Relaxed surfaces of GaFe3Li4O8 (P-4m2)

Miller indices refer to the conventional cell with roughly a = 4.0 Å, c = 8.7 Å. A slab's termination, or an adsorbate's site, needn't be the most stable one. Unless it was free, the lattice is the bulk crystal's, which may come from another functional.

A (100) slab (18 Fe, 6 Ga, 24 Li and 48 O atoms), relaxed in r2SCAN+U with the first 32 atoms held:
96
Lattice="8.0825 0 0 0.0125 8.7076 0 0 0 24.2517" pbc="T T F"
O 2.023 0.13 11.118
O 6.064 0.13 11.118
O 0.002 1.951 11.119
O 4.044 1.951 11.119
Fe 2.023 2.152 11.122
Fe 6.064 2.152 11.122
O 2.024 4.172 11.111
O 6.065 4.172 11.111
Li 4.044 4.348 11.111
Li 8.085 4.348 11.111
Li 2.035 6.605 11.114
Li 6.076 6.605 11.114
O 0.014 6.745 11.114
O 4.055 6.745 11.114
Ga 0.015 8.702 11.117
Ga 4.056 8.702 11.117
Li 0.002 2.088 13.14
Li 4.044 2.088 13.14
O 2.023 2.319 13.141
O 6.064 2.319 13.141
Fe 2.022 4.345 13.131
Fe 6.064 4.345 13.131
O 4.045 4.521 13.133
O 8.086 4.521 13.133
O 2.035 6.371 13.134
O 6.076 6.371 13.134
Fe 0.017 6.541 13.135
Fe 4.058 6.541 13.135
O 0.015 8.563 13.138
O 4.057 8.563 13.138
Li 2.036 8.699 13.138
Li 6.077 8.699 13.138
O 2.022 0.159 7.03
O 6.063 0.159 7.03
O 4.043 1.877 6.976
O 8.084 1.877 6.976
Li 4.046 4.503 6.987
Li 8.087 4.503 6.987
Li 2.034 6.715 7.023
Li 6.075 6.715 7.023
Fe 2.023 2.176 7.147
Fe 6.064 2.176 7.147
O 2.023 4.086 7.052
O 6.065 4.086 7.052
O 0.013 6.81 7.065
O 4.054 6.81 7.065
Ga 0.015 8.688 7.19
Ga 4.056 8.688 7.19
Fe 2.023 4.362 9.041
Fe 6.064 4.362 9.041
Li 4.043 2.126 9.113
Li 8.085 2.126 9.113
O 2.022 2.295 9.101
O 6.064 2.295 9.101
O 4.044 4.521 9.068
O 8.085 4.521 9.068
O 2.034 6.383 9.074
O 6.076 6.383 9.074
Fe 0.015 6.536 9.067
Fe 4.056 6.536 9.067
O 0.015 8.593 9.133
O 4.056 8.593 9.133
Li 2.035 8.702 9.126
Li 6.077 8.702 9.126
O 2.023 4.204 15.141
O 6.064 4.204 15.141
Li 4.043 4.343 15.145
Li 8.085 4.343 15.145
Li 2.038 6.594 15.141
Li 6.079 6.594 15.141
O 0.016 6.696 15.138
O 4.058 6.696 15.138
O 2.024 0.114 15.161
O 6.065 0.114 15.161
O 0.003 1.956 15.167
O 4.044 1.956 15.167
Fe 2.024 2.135 15.197
Fe 6.065 2.135 15.197
Ga 0.016 8.702 15.182
Ga 4.057 8.702 15.182
Fe 2.019 4.317 17.091
Fe 6.06 4.317 17.091
Fe 0.025 6.573 17.101
Fe 4.067 6.573 17.101
O 0.016 8.508 17.146
O 4.057 8.508 17.146
Li 0.002 2.015 17.243
Li 4.044 2.015 17.243
O 2.024 2.392 17.184
O 6.066 2.392 17.184
O 4.043 4.579 17.232
O 8.085 4.579 17.232
Li 2.038 8.695 17.216
Li 6.079 8.695 17.216
O 2.036 6.345 17.255
O 6.078 6.345 17.255

A (111) slab (24 Fe, 8 Ga, 32 Li and 64 O atoms), relaxed in r2SCAN+U:
128
Lattice="5.7157 0 0 0 18.3398 0 0 0 26.2191" pbc="T T F"
O 5.697 6.643 7.116
Li 4.57 11.384 7.376
O 4.026 13.177 7.698
O 1.297 3.937 7.906
Ga 0.013 8.242 7.953
Li 2.784 8.8 8.006
O 5.655 10.036 8.126
Li 5.452 17.859 8.066
Fe 1.194 5.72 8.35
O 0.225 1.248 8.43
O 2.969 10.612 8.42
Li 4.314 6.085 8.458
Fe 4.353 14.748 8.607
Li 1.575 15.354 8.748
O 1.535 7.747 8.947
O 4.362 16.585 8.871
Fe 0.125 2.983 9.016
O 4.208 7.99 9.081
Li 2.711 3.553 9.171
Fe 2.976 12.378 9.156
O 1.331 17.124 9.17
Li 1.367 10.227 9.579
O 5.637 5.392 9.724
O 2.833 5.547 9.652
Fe 4.309 9.95 9.744
O 2.841 14.343 9.738
Fe 1.317 0.591 9.845
O 0.093 14.628 9.822
O 4.285 3.054 10.276
Li 2.946 16.801 10.291
O 1.455 2.624 10.393
Ga 2.821 7.385 10.403
O 4.298 11.837 10.441
Ga 5.687 16.535 10.437
Li 5.693 7.34 10.481
O 1.503 12.098 10.468
Fe 4.293 4.908 11.033
O 2.878 9.27 10.999
O 0.009 0.049 11.144
O 2.826 0.4 11.141
Li 1.403 4.984 11.103
O 0.03 9.618 11.074
Fe 1.443 14.008 11.132
Li 4.31 14.075 11.209
Fe 2.905 2.328 11.695
O 4.246 6.827 11.703
Fe 0.036 11.545 11.743
Li 0.015 2.322 11.764
O 1.422 7.066 11.777
Li 2.881 11.504 11.812
O 1.418 15.932 11.753
O 4.282 16.228 11.798
O 2.853 4.262 12.306
Li 4.299 8.921 12.38
Fe 1.449 9.013 12.38
O 0.019 13.436 12.421
Fe 4.282 18.182 12.44
O 5.713 4.633 12.477
O 2.879 13.778 12.549
Li 1.426 18.128 12.499
O 4.305 1.762 13.033
O 1.449 10.909 13.047
Li 2.856 6.482 13.093
Ga 5.694 6.474 13.137
Ga 2.837 15.663 13.088
Li 5.714 15.655 13.133
O 1.447 2.036 13.192
O 4.307 11.229 13.178
Li 4.284 4.011 13.726
O 0.021 8.36 13.677
O 2.855 17.505 13.748
Fe 1.424 3.956 13.785
O 2.877 8.702 13.804
Fe 4.307 13.125 13.845
Li 1.441 13.217 13.845
O 5.711 17.876 13.919
O 1.424 5.91 14.427
Li 0.023 10.634 14.413
O 4.279 15.071 14.449
Fe 0.047 1.47 14.53
Li 2.873 1.476 14.461
O 4.275 6.205 14.472
Fe 2.894 10.593 14.482
O 1.388 15.311 14.522
Li 1.452 8.063 15.017
O 5.684 3.398 15.084
O 2.867 3.749 15.082
Fe 4.301 8.13 15.093
Li 4.26 17.153 15.122
O 2.888 12.52 15.151
O 0.02 12.868 15.226
Fe 1.435 17.23 15.192
Li 2.835 14.798 15.744
O 4.313 1.174 15.832
Ga 2.829 5.603 15.788
O 4.361 10.04 15.757
O 1.44 10.301 15.784
Ga 5.679 14.752 15.822
O 1.427 0.745 15.949
Li 0.088 5.337 15.934
Fe 4.175 3.207 16.38
O 2.951 7.51 16.403
O 5.699 7.795 16.487
Fe 1.451 12.188 16.481
O 2.779 16.746 16.501
Li 4.225 11.911 16.646
O 5.691 16.591 16.574
Li 5.569 0.245 17.054
O 4.188 5.014 17.055
Fe 0.118 9.76 17.07
O 1.35 14.148 17.144
Fe 2.983 0.814 17.209
O 4.392 14.391 17.278
O 1.504 5.553 17.355
Li 4.432 6.784 17.477
Fe 1.495 7.39 17.618
O 3.083 2.55 17.795
O 0.11 11.526 17.805
Li 1.456 16.053 17.767
Fe 4.051 16.418 17.876
O 2.797 12.102 18.099
Li 2.594 4.278 18.159
Li 5.642 13.338 18.219
Ga 2.871 13.896 18.273
O 4.155 18.201 18.32
O 1.168 8.961 18.527
Li 1.711 10.755 18.849
O 2.839 15.495 19.109

A (101) slab (18 Fe, 6 Ga, 24 Li and 48 O atoms), relaxed in r2SCAN+U with the first 32 atoms held:
96
Lattice="8.0825 0 0 -4.0295 9.6049 0 0 0 24.2469" pbc="T T F"
Li 0.014 8.947 10.734
Li 4.055 8.947 10.734
Li 2.035 4.292 10.796
Li 6.076 4.292 10.796
O -2.006 9.157 10.831
O 2.035 9.157 10.831
O 0.014 4.419 10.855
O 4.055 4.419 10.855
Fe 2.022 1.394 11.675
Fe 6.064 1.394 11.675
Ga 0.015 6.193 11.681
Ga 4.056 6.193 11.681
O -2.006 6.316 11.738
O 2.035 6.316 11.738
O 0.003 1.552 11.751
O 4.045 1.552 11.751
O 2.035 3.23 12.53
O 6.076 3.23 12.53
O 0.015 7.968 12.506
O 4.056 7.968 12.506
Fe 0.017 3.384 12.602
Fe 4.058 3.384 12.602
Fe -2.006 8.149 12.593
Fe 2.036 8.149 12.593
O 2.025 0.381 13.434
O 6.066 0.381 13.434
Li 0.004 0.54 13.508
Li 4.045 0.54 13.508
O 0.015 5.218 13.456
O 4.057 5.218 13.456
Li -2.005 5.34 13.513
Li 2.036 5.34 13.513
Li 0.002 1.442 7.161
O 2.022 1.432 7.209
Li 4.043 1.442 7.161
O 6.063 1.432 7.209
Li -2.005 6.274 7.165
O 0.015 6.278 7.207
Li 2.036 6.274 7.165
O 4.056 6.278 7.207
Fe 2.021 3.056 8.138
Fe 6.062 3.056 8.138
O 0.003 3.255 8.091
O 4.044 3.255 8.091
O -2.006 8.042 8.099
O 2.035 8.042 8.099
Ga 0.014 7.853 8.163
Ga 4.056 7.853 8.163
O 0.002 0.069 8.704
O 4.044 0.069 8.704
Fe 2.023 0.286 8.802
Fe 6.064 0.286 8.802
O -2.006 4.944 8.756
O 2.035 4.944 8.756
Fe 0.018 5.121 8.812
Fe 4.06 5.121 8.812
O 2.024 2.126 9.831
O 6.065 2.126 9.831
O 0.014 6.932 9.851
O 4.055 6.932 9.851
Li -2.006 7.136 9.934
Li 2.035 7.136 9.934
Li 0.003 2.424 9.964
Li 4.044 2.424 9.964
Li 0.015 7.157 14.321
Li 4.057 7.157 14.321
Li 2.036 2.483 14.375
Li 6.077 2.483 14.375
O -2.005 7.42 14.435
O 2.036 7.42 14.435
O 0.015 2.683 14.464
O 4.056 2.683 14.464
Ga 0.016 4.469 15.449
Ga 4.057 4.469 15.449
O 2.036 4.611 15.48
O 6.078 4.611 15.48
Fe -2.01 9.274 15.457
Fe 2.031 9.274 15.457
O 0.016 9.445 15.513
O 4.057 9.445 15.513
Fe -2.005 6.495 16.129
Fe 2.037 6.495 16.129
O 2.036 1.523 16.203
O 6.078 1.523 16.203
Fe 0.017 1.731 16.156
Fe 4.058 1.731 16.156
O 0.016 6.272 16.176
O 4.057 6.272 16.176
O -2.006 8.123 17.049
O 2.035 8.123 17.049
O 0.017 3.378 17.056
Li 2.037 3.353 17.099
O 4.058 3.378 17.056
Li 6.078 3.353 17.099
Li 0.014 8.11 17.08
Li 4.055 8.11 17.08

A (201) slab (36 Fe, 12 Ga, 48 Li and 96 O atoms), relaxed in r2SCAN+U with the first 80 atoms held:
192
Lattice="8.0825 0 0 -4.017 17.8835 0 0 0 26.4234" pbc="T T F"
Fe -0.005 4.399 10.992
Fe 4.036 4.399 10.992
O 2.018 4.564 10.953
O 6.059 4.564 10.953
O 0.009 13.145 11.037
O 4.051 13.145 11.037
Li -2.012 13.281 11.005
Li 2.03 13.281 11.005
Li 2.017 2.298 11.483
Li 6.058 2.298 11.483
O -0.004 2.429 11.452
O 4.038 2.429 11.452
O -2.012 11.107 11.513
O 2.029 11.107 11.513
Ga 0.009 11.239 11.482
Ga 4.05 11.239 11.482
O 0.009 9.333 11.927
O 4.05 9.333 11.927
O 2.017 0.03 12.011
O 6.059 0.03 12.011
Li -0.003 0.256 11.959
Li 4.038 0.256 11.959
Fe -2.012 9.138 11.974
Fe 2.029 9.138 11.974
O 2.028 7.168 12.421
O 6.07 7.168 12.421
Li 0.008 6.997 12.461
Li 4.049 6.997 12.461
O 0.02 15.767 12.501
O 4.061 15.767 12.501
Fe -1.999 15.938 12.459
Fe 2.042 15.938 12.459
O -2.012 13.966 12.921
O 2.029 13.966 12.921
O -0.003 4.663 13.005
O 4.038 4.663 13.005
Li 2.017 4.799 12.973
Li 6.058 4.799 12.973
Fe 0.007 13.8 12.96
Fe 4.048 13.8 12.96
Ga -0.004 2.757 13.45
Ga 4.037 2.757 13.45
O 0.008 11.831 13.419
O 4.049 11.831 13.419
O 2.017 2.625 13.481
O 6.058 2.625 13.481
Li -2.013 11.699 13.45
Li 2.029 11.699 13.45
Fe 2.017 0.656 13.942
Fe 6.058 0.656 13.942
O -0.004 0.851 13.894
O 4.037 0.851 13.894
Li 0.009 9.657 13.926
Li 4.05 9.657 13.926
O -2.012 9.432 13.979
O 2.029 9.432 13.979
Fe 2.03 7.456 14.427
Fe 6.071 7.456 14.427
Li 0.02 16.398 14.428
Li 4.061 16.398 14.428
O -2.001 16.569 14.388
O 2.04 16.569 14.388
O 0.008 7.285 14.469
O 4.049 7.285 14.469
Fe -0.006 5.318 14.927
Fe 4.036 5.318 14.927
O 2.017 5.483 14.888
O 6.058 5.483 14.888
Li -2.012 14.2 14.941
Li 2.029 14.2 14.941
O 0.009 14.064 14.973
O 4.05 14.064 14.973
Li 2.016 3.216 15.418
Li 6.057 3.216 15.418
O -0.004 3.348 15.387
O 4.037 3.348 15.387
O -2.013 12.026 15.449
O 2.028 12.026 15.449
Ga 0.008 12.158 15.418
Ga 4.049 12.158 15.418
Li -2.013 11.975 7.017
Li 2.028 11.975 7.017
O 0.008 11.963 7.071
O 4.05 11.963 7.071
O -2.012 10.021 7.565
O 2.029 10.021 7.565
Ga 0.008 10.219 7.699
Ga 4.05 10.219 7.699
O 0.008 8.338 7.916
O 4.049 8.338 7.916
Li 0.023 16.826 8.045
Li 4.064 16.826 8.045
Fe 2.029 8.105 8.13
Fe 6.07 8.105 8.13
O -1.998 16.815 8.095
O 2.043 16.815 8.095
Li 0.006 5.828 8.509
Li 4.047 5.828 8.509
O 2.027 6.231 8.483
O 6.068 6.231 8.483
O 0.021 14.824 8.56
O 4.062 14.824 8.56
Fe -1.997 15.029 8.664
Fe 2.044 15.029 8.664
Fe 0.004 12.835 8.843
Fe 4.046 12.835 8.843
O -2.011 13.03 8.846
O 2.03 13.03 8.846
Li 2.02 3.915 8.98
Li 6.061 3.915 8.98
O -0.001 3.764 9.061
O 4.04 3.764 9.061
O 2.018 1.761 9.498
O 6.059 1.761 9.498
O 0.009 10.878 9.531
O 4.05 10.878 9.531
Ga -0.002 1.963 9.588
Ga 4.039 1.963 9.588
Li -2.012 10.706 9.562
Li 2.029 10.706 9.562
O -0.002 0.051 9.777
O 4.039 0.051 9.777
Fe -1.999 17.675 9.857
Fe 2.042 17.675 9.857
O 2.029 8.51 10.047
O 6.07 8.51 10.047
Li 0.009 8.596 10.051
Li 4.05 8.596 10.051
O 0.007 6.377 10.537
O 4.049 6.377 10.537
Fe 2.03 6.496 10.482
Fe 6.072 6.496 10.482
O -2 15.606 10.502
O 2.041 15.606 10.502
Li 0.021 15.242 10.571
Li 4.062 15.242 10.571
Li -0.004 1.32 15.836
Li 4.037 1.32 15.836
O 0.008 10.229 15.849
O 4.049 10.229 15.849
O 2.016 0.99 15.896
O 6.057 0.99 15.896
Fe -2.013 10.09 15.913
Fe 2.028 10.09 15.913
Li 0.009 8.02 16.348
Li 4.05 8.02 16.348
O 2.029 8.072 16.349
O 6.07 8.072 16.349
Fe -1.995 16.793 16.524
Fe 2.046 16.793 16.524
O 0.019 16.583 16.566
O 4.061 16.583 16.566
Fe 0.005 14.586 16.848
Fe 4.046 14.586 16.848
O -0.005 5.638 16.906
O 4.036 5.638 16.906
Li 2.015 5.797 16.861
Li 6.056 5.797 16.861
O -2.014 14.825 16.918
O 2.028 14.825 16.918
O 0.007 12.729 17.321
O 4.048 12.729 17.321
Li -2.014 12.519 17.447
Li 2.027 12.519 17.447
O 2.016 3.559 17.523
O 6.057 3.559 17.523
Ga -0.004 3.714 17.549
Ga 4.037 3.714 17.549
Fe 2.016 1.558 17.736
Fe 6.057 1.558 17.736
O -0.004 1.791 17.849
O 4.037 1.791 17.849
O -2.014 10.349 17.909
O 2.027 10.349 17.909
Li 0.008 10.675 17.892
Li 4.049 10.675 17.892
Fe 2.032 8.468 18.262
Fe 6.074 8.468 18.262
Li 0.022 17.645 18.326
Li 4.063 17.645 18.326
O -2 17.655 18.293
O 2.041 17.655 18.293
O 0.008 8.281 18.445
O 4.05 8.281 18.445
Fe -0.013 6.319 18.75
Fe 4.028 6.319 18.75
O 2.016 6.543 18.871
O 6.057 6.543 18.871
O -0.004 4.514 19.315
O 4.037 4.514 19.315
Li 2.014 4.524 19.373
Li 6.055 4.524 19.373

A (100) slab (36 Fe, 12 Ga, 48 Li and 96 O atoms), relaxed in r2SCAN+U:
192
Lattice="8.0825 0 0 0.025 17.4151 0 0 0 26.2736" pbc="T T F"
O 2.023 2.489 7.014
Li 4.042 2.451 6.967
O 6.064 2.489 7.014
Li 8.083 2.451 6.967
O 4.043 4.545 7.017
O 8.084 4.545 7.017
O 2.035 6.358 6.986
O 6.076 6.358 6.986
O 0.014 8.426 7.045
Li 2.036 8.444 6.99
O 4.056 8.426 7.045
Li 6.077 8.444 6.99
Fe 0.019 6.548 7.145
Fe 4.06 6.548 7.145
Fe 2.017 4.362 7.17
Fe 6.059 4.362 7.17
O 4.043 1.755 8.914
O 8.084 1.755 8.914
Fe 2.022 2.018 8.916
Fe 6.064 2.018 8.916
Ga 0.015 8.803 8.95
Ga 4.056 8.803 8.95
O 2.036 8.944 8.985
O 6.077 8.944 8.985
O 2.022 0.032 9.084
O 6.063 0.032 9.084
O 2.022 4.187 9.095
O 6.064 4.187 9.095
Li 4.042 4.489 9.117
Li 8.084 4.489 9.117
Li 2.036 6.625 9.121
Li 6.077 6.625 9.121
O 0.015 6.703 9.092
O 4.056 6.703 9.092
O 0.015 10.737 9.072
O 4.057 10.737 9.072
O 2.038 12.89 9.149
O 6.079 12.89 9.149
Li 4.059 13.201 9.086
Li 8.1 13.201 9.086
Li 2.045 15.197 9.094
Li 6.086 15.197 9.094
O 0.025 15.404 9.149
O 4.066 15.404 9.149
Fe 2.035 10.98 9.225
Fe 6.077 10.98 9.225
Ga 0.026 17.271 9.246
Ga 4.067 17.271 9.246
O 2.023 2.278 11.035
O 6.064 2.278 11.035
Li 4.043 2.049 11.057
Li 8.085 2.049 11.057
Fe 2.021 4.307 11.078
Fe 6.062 4.307 11.078
O 4.044 4.511 11.086
O 8.085 4.511 11.086
O 2.036 6.363 11.083
O 6.077 6.363 11.083
Fe 0.018 6.558 11.093
Fe 4.059 6.558 11.093
O 0.015 8.581 11.051
O 4.057 8.581 11.051
Li 2.036 8.753 11.059
Li 6.078 8.753 11.059
Li 0.015 10.807 11.137
Li 4.057 10.807 11.137
O 2.036 11.001 11.162
O 6.077 11.001 11.162
Fe 2.037 13.068 11.153
Fe 6.078 13.068 11.153
O 4.057 13.215 11.181
O 8.099 13.215 11.181
O 2.048 15.075 11.184
O 6.089 15.075 11.184
Fe 0.028 15.219 11.159
Fe 4.069 15.219 11.159
O 0.028 17.279 11.178
O 4.069 17.279 11.178
Li 2.048 17.405 11.152
Li 6.089 17.405 11.152
O 0.003 1.953 13.115
O 4.044 1.953 13.115
Fe 2.024 2.144 13.076
Fe 6.065 2.144 13.076
O 2.024 4.136 13.09
O 6.066 4.136 13.09
Li 4.045 4.293 13.093
Li 8.086 4.293 13.093
Li 2.036 6.603 13.089
Li 6.077 6.603 13.089
O 0.015 6.748 13.091
O 4.056 6.748 13.091
Ga 0.015 8.695 13.079
Ga 4.057 8.695 13.079
O 2.036 8.827 13.109
O 6.077 8.827 13.109
Ga 0.003 -0.001 13.195
Ga 4.044 -0.001 13.195
O 2.024 0.129 13.167
O 6.065 0.129 13.167
O 0.016 10.65 13.165
O 4.057 10.65 13.165
Fe 2.036 10.836 13.21
Fe 6.077 10.836 13.21
O 2.037 12.83 13.179
O 6.078 12.83 13.179
Li 4.057 12.992 13.178
Li 8.098 12.992 13.178
Li 2.049 15.346 13.181
Li 6.09 15.346 13.181
O 0.028 15.468 13.184
O 4.069 15.468 13.184
Li 0.004 2.096 15.142
Li 4.045 2.096 15.142
O 2.024 2.278 15.116
O 6.065 2.278 15.116
Fe 2.025 4.349 15.136
Fe 6.066 4.349 15.136
O 4.045 4.494 15.101
O 8.087 4.494 15.101
O 2.036 6.358 15.091
O 6.077 6.358 15.091
Fe 0.016 6.501 15.113
Fe 4.057 6.501 15.113
O 0.016 8.558 15.098
O 4.057 8.558 15.098
Li 2.036 8.669 15.124
Li 6.078 8.669 15.124
Li 2.025 0.071 15.213
Li 6.066 0.071 15.213
Li 0.015 10.74 15.222
Li 4.057 10.74 15.222
O 2.036 10.981 15.245
O 6.078 10.981 15.245
Fe 2.034 13.017 15.183
Fe 6.076 13.017 15.183
O 4.057 13.221 15.183
O 8.098 13.221 15.183
O 2.049 15.066 15.191
O 6.091 15.066 15.191
Fe 0.031 15.269 15.177
Fe 4.073 15.269 15.177
O 0.029 17.294 15.225
O 4.07 17.294 15.225
Ga 0.015 8.55 17.032
Ga 4.057 8.55 17.032
Fe 2.026 2.271 17.06
Fe 6.067 2.271 17.06
O 2.026 4.171 17.124
O 6.068 4.171 17.124
O 0.015 6.682 17.126
O 4.056 6.682 17.126
Li 4.056 13.166 17.149
Li 8.097 13.166 17.149
Li 2.051 15.376 17.148
Li 6.092 15.376 17.148
O 0.005 2.027 17.212
O 4.046 2.027 17.212
Li 0.007 4.502 17.195
Li 4.048 4.502 17.195
Li 2.035 6.502 17.179
Li 6.076 6.502 17.179
O 2.036 8.721 17.192
O 6.077 8.721 17.192
O 2.036 12.845 17.172
O 6.077 12.845 17.172
O 0.029 15.418 17.176
O 4.071 15.418 17.176
Ga 0.004 0.093 17.329
Ga 4.045 0.093 17.329
O 2.025 0.234 17.295
O 6.066 0.234 17.295
O 0.016 10.446 17.36
O 4.057 10.446 17.36
Fe 2.037 10.714 17.355
Fe 6.078 10.714 17.355
Fe 2.033 13.058 19.089
Fe 6.074 13.058 19.089
Fe 0.035 15.245 19.121
Fe 4.076 15.245 19.121
O 4.058 13.246 19.239
O 8.099 13.246 19.239
O 0.029 17.125 19.233
O 4.07 17.125 19.233
Li 0.015 11.143 19.319
Li 4.057 11.143 19.319
O 2.038 11.178 19.28
O 6.079 11.178 19.28
O 2.05 15.057 19.274
O 6.091 15.057 19.274
Li 2.051 17.142 19.292
Li 6.092 17.142 19.292
